Relaxed structures: P21/c TlAsS2(001) on C2/m Ga2O3(100)

1 cell of TlAsS2(001) on 4 of Ga2O3(100), with [100] along [010]; the film is strained by +2.3% and −0.5% in the plane and −0.4% along its normal. The learned potential PET-MAD placed the film on the substrate, for up to three pairs of terminations. DFT then relaxed up to 6 Å on each side of the interface, with the rest of the substrate held and the rest of the film rigid, and the same atoms of each slab alone.

The interface (16 As, 64 Ga, 96 O, 32 S and 16 Tl atoms), relaxed in r2SCAN+rVV10:
224
Lattice="6.0793 0 0 0 11.6139 0 0 0 60.48" pbc="T T F"
O 1.518 1.219 7.157
O 4.557 1.219 7.157
O 1.52 4.522 7.176
O 4.559 4.522 7.176
O 1.518 7.026 7.157
O 4.557 7.026 7.157
O 1.52 10.329 7.176
O 4.559 10.329 7.176
Ga 3.038 5.777 7.434
Ga 6.077 5.777 7.434
Ga 3.038 11.584 7.434
Ga 6.077 11.584 7.434
Ga 1.519 2.866 8.035
Ga 4.559 2.866 8.035
Ga 1.519 8.673 8.035
Ga 4.559 8.673 8.035
O -0.001 2.855 9.097
O 3.039 2.855 9.097
O -0.001 8.661 9.097
O 3.039 8.661 9.097
O 0 5.8 9.325
O 3.04 5.8 9.325
O 0 11.607 9.325
O 3.04 11.607 9.325
Ga 1.52 5.769 10.34
Ga 4.559 5.769 10.34
Ga 1.52 11.575 10.34
Ga 4.559 11.575 10.34
Ga 3.038 2.958 11.046
Ga 6.077 2.958 11.046
Ga 3.038 8.765 11.046
Ga 6.077 8.765 11.046
O 1.518 4.153 11.181
O 4.558 4.153 11.181
O 1.518 9.96 11.181
O 4.558 9.96 11.181
O 1.519 1.573 11.25
O 4.559 1.573 11.25
O 1.519 7.38 11.25
O 4.559 7.38 11.25
O 0 2.749 13.069
O 3.04 2.749 13.069
O 0 8.556 13.069
O 3.04 8.556 13.069
O 0 0.141 13.157
O 3.04 0.141 13.157
Ga 1.52 1.353 13.237
Ga 4.559 1.353 13.237
O 0 5.948 13.157
O 3.04 5.948 13.157
Ga 1.52 7.16 13.237
Ga 4.559 7.16 13.237
Ga 0 4.341 14.045
Ga 3.04 4.341 14.045
Ga 0 10.148 14.045
Ga 3.04 10.148 14.045
O 1.52 4.299 15.084
O 4.559 4.299 15.084
O 1.52 10.106 15.084
O 4.559 10.106 15.084
O 1.52 1.485 15.167
O 4.559 1.485 15.167
O 1.52 7.292 15.167
O 4.559 7.292 15.167
Ga 0 1.442 16.206
Ga 3.04 1.442 16.206
Ga 0 7.249 16.206
Ga 3.04 7.249 16.206
Ga 1.52 4.431 17.014
Ga 4.559 4.431 17.014
Ga 1.52 10.237 17.014
Ga 4.559 10.237 17.014
O 0 5.643 17.094
O 3.04 5.643 17.094
O 0 11.45 17.094
O 3.04 11.45 17.094
O 0 3.035 17.182
O 3.04 3.035 17.182
O 0 8.842 17.182
O 3.04 8.842 17.182
O 1.52 4.206 19.011
O 4.559 4.206 19.011
O 1.52 10.013 19.011
O 4.559 10.013 19.011
O 1.52 1.599 19.099
O 4.559 1.599 19.099
O 1.52 7.406 19.099
O 4.559 7.406 19.099
Ga 0 2.811 19.179
Ga 3.04 2.811 19.179
Ga 0 8.618 19.179
Ga 3.04 8.618 19.179
Ga 1.52 5.799 19.986
Ga 4.559 5.799 19.986
Ga 1.52 11.606 19.986
Ga 4.559 11.606 19.986
O 0 5.756 21.025
O 3.04 5.756 21.025
O 0 11.563 21.025
O 3.04 11.563 21.025
O 0 2.942 21.109
O 3.04 2.942 21.109
O 0 8.749 21.109
O 3.04 8.749 21.109
Ga 1.52 2.9 22.148
Ga 4.559 2.9 22.148
Ga 1.52 8.707 22.148
Ga 4.559 8.707 22.148
Ga 0 0.081 22.955
Ga 3.04 0.081 22.955
O 1.52 1.293 23.035
O 4.559 1.293 23.035
Ga 0 5.888 22.955
Ga 3.04 5.888 22.955
O 1.52 7.1 23.035
O 4.559 7.1 23.035
O 1.52 4.492 23.123
O 4.559 4.492 23.123
O 1.52 10.299 23.123
O 4.559 10.299 23.123
O 3.042 5.66 24.939
O 6.079 5.66 24.939
O 0.002 3.07 25.035
O 3.032 3.069 25.034
O 0 8.89 25.002
O 3.044 8.89 25.001
O 0.005 11.48 24.951
O 3.033 11.479 24.951
Ga 1.518 4.272 25.136
Ga 4.557 4.263 25.134
Ga 1.522 10.089 25.123
Ga 4.561 10.094 25.122
Ga 0 7.275 25.844
Ga 3.048 7.275 25.844
Ga 0.015 1.463 25.911
Ga 3.011 1.462 25.911
O 4.553 1.421 26.891
O 1.524 7.247 26.854
O 4.564 7.249 26.871
O 1.513 1.434 26.966
O 1.519 4.386 27.08
O 4.555 4.399 27.073
O 1.523 10.184 27.061
O 4.563 10.179 27.059
Ga 3.039 4.365 28.132
Ga 6.074 4.36 28.127
Ga 0.001 10.184 28.105
Ga 3.046 10.185 28.105
Ga 1.528 7.255 28.737
Ga 4.558 1.448 28.78
Ga 4.564 7.253 28.76
Ga 1.5 1.486 28.939
O 3.049 0.184 29.03
O 6.058 0.178 29.036
O 3.058 2.731 29.009
O 6.034 2.729 28.998
O 0.019 6.006 29.008
O 3.03 6.011 29.008
O 0.02 8.533 28.987
O 3.038 8.532 28.984
Tl 1.577 10.232 31.199
S 1.458 1.6 31.608
Tl 4.718 7.348 31.671
As 3.632 1.955 31.785
S 4.653 10.322 31.868
S 3.736 4.203 32.244
S 1.662 7.043 32.319
As 1.456 4.697 32.391
S 3.946 1.311 34.011
As 4.296 10.605 33.971
S 2.031 9.955 34.265
S 1.107 4.44 34.544
S 4.38 7.306 34.483
As 2.2 7.654 34.517
Tl 0.945 1.541 34.836
Tl 4.25 4.444 35.493
Tl 5.892 8.827 36.78
Tl 3.135 0.137 37.352
S 2.974 8.761 37.605
As 1.802 5.588 37.758
S 5.726 5.976 37.923
S 1.995 3.314 38.148
S 0.081 0.407 38.316
As 5.845 2.706 38.474
As 2.765 8.51 39.757
S 2.447 6.216 39.924
S 0.54 9.119 40.087
S 2.869 0.176 40.314
As 0.717 11.387 40.479
S 5.634 2.962 40.625
Tl 5.474 5.959 40.886
Tl 2.712 3.018 41.457
Tl 4.375 10.278 42.72
Tl 1.629 7.351 43.291
S 1.452 10.341 43.54
As 0.296 1.902 43.703
S 4.221 1.511 43.864
S 0.478 4.176 44.082
S 4.655 7.087 44.247
As 4.332 4.788 44.41
As 1.248 10.588 45.693
S 0.935 1.269 45.867
S 5.099 9.984 46.022
S 1.368 7.312 46.246
As 5.294 7.716 46.413
S 4.129 4.526 46.564
Tl 3.957 1.531 46.821
Tl 1.206 4.47 47.388
Tl 2.802 8.746 48.711
Tl 6.027 0.03 49.28
S 5.955 8.677 49.569
As 4.862 5.54 49.764
S 2.7 5.914 49.879
S 2.983 0.353 50.155
S 5.032 3.232 50.153
As 2.783 2.667 50.375
As 5.687 8.513 51.732
S 5.452 6.178 51.916
S 3.434 9.027 51.946
As 3.556 11.288 52.33
S 5.731 11.612 52.277
S 2.51 2.867 52.529
Tl 2.408 5.927 52.862
Tl 5.641 2.76 53.264

The strained slab of P21/c TlAsS2(001) alone (16 As, 32 S and 16 Tl atoms), relaxed in r2SCAN+rVV10:
64
Lattice="6.0793 0 0 0 11.6139 0 0 0 35.84" pbc="T T F"
Tl 1.431 10.419 6.788
Tl 4.668 7.274 7.232
S 4.567 10.287 7.505
As 3.444 1.906 7.673
S 1.275 1.57 7.75
S 3.587 4.174 8.067
S 1.603 7.033 8.113
As 1.329 4.697 8.304
As 4.28 10.529 9.648
S 4.031 1.23 9.84
S 2.01 9.964 9.884
S 4.357 7.3 10.163
As 2.188 7.665 10.265
S 1.046 4.499 10.461
Tl 0.979 1.55 10.744
Tl 4.202 4.473 11.301
Tl 5.835 8.725 12.612
Tl 3.077 0.035 13.184
S 2.916 8.659 13.437
As 1.745 5.486 13.59
S 5.668 5.874 13.755
S 1.937 3.212 13.98
S 0.024 0.304 14.148
As 5.788 2.604 14.306
As 2.708 8.407 15.589
S 2.39 6.113 15.756
S 0.482 9.017 15.919
S 2.812 0.074 16.145
As 0.659 11.285 16.311
S 5.577 2.859 16.457
Tl 5.417 5.856 16.718
Tl 2.655 2.916 17.288
Tl 4.317 10.176 18.552
Tl 1.572 7.249 19.123
S 1.394 10.239 19.372
As 0.239 1.799 19.535
S 4.164 1.409 19.696
S 0.42 4.074 19.914
S 4.597 6.985 20.079
As 4.275 4.686 20.242
As 1.19 10.486 21.525
S 0.877 1.167 21.698
S 5.042 9.882 21.854
S 1.311 7.209 22.078
As 5.237 7.614 22.245
S 4.071 4.424 22.395
Tl 3.9 1.429 22.652
Tl 1.149 4.368 23.22
Tl 2.745 8.644 24.543
Tl 5.97 11.541 25.112
S 5.897 8.575 25.401
As 4.805 5.438 25.596
S 2.643 5.811 25.711
S 2.925 0.25 25.987
S 4.975 3.129 25.984
As 2.726 2.565 26.207
As 5.63 8.41 27.563
S 5.394 6.076 27.748
S 3.377 8.925 27.777
S 5.674 11.51 28.109
As 3.499 11.186 28.161
S 2.452 2.765 28.361
Tl 2.351 5.825 28.693
Tl 5.584 2.657 29.096
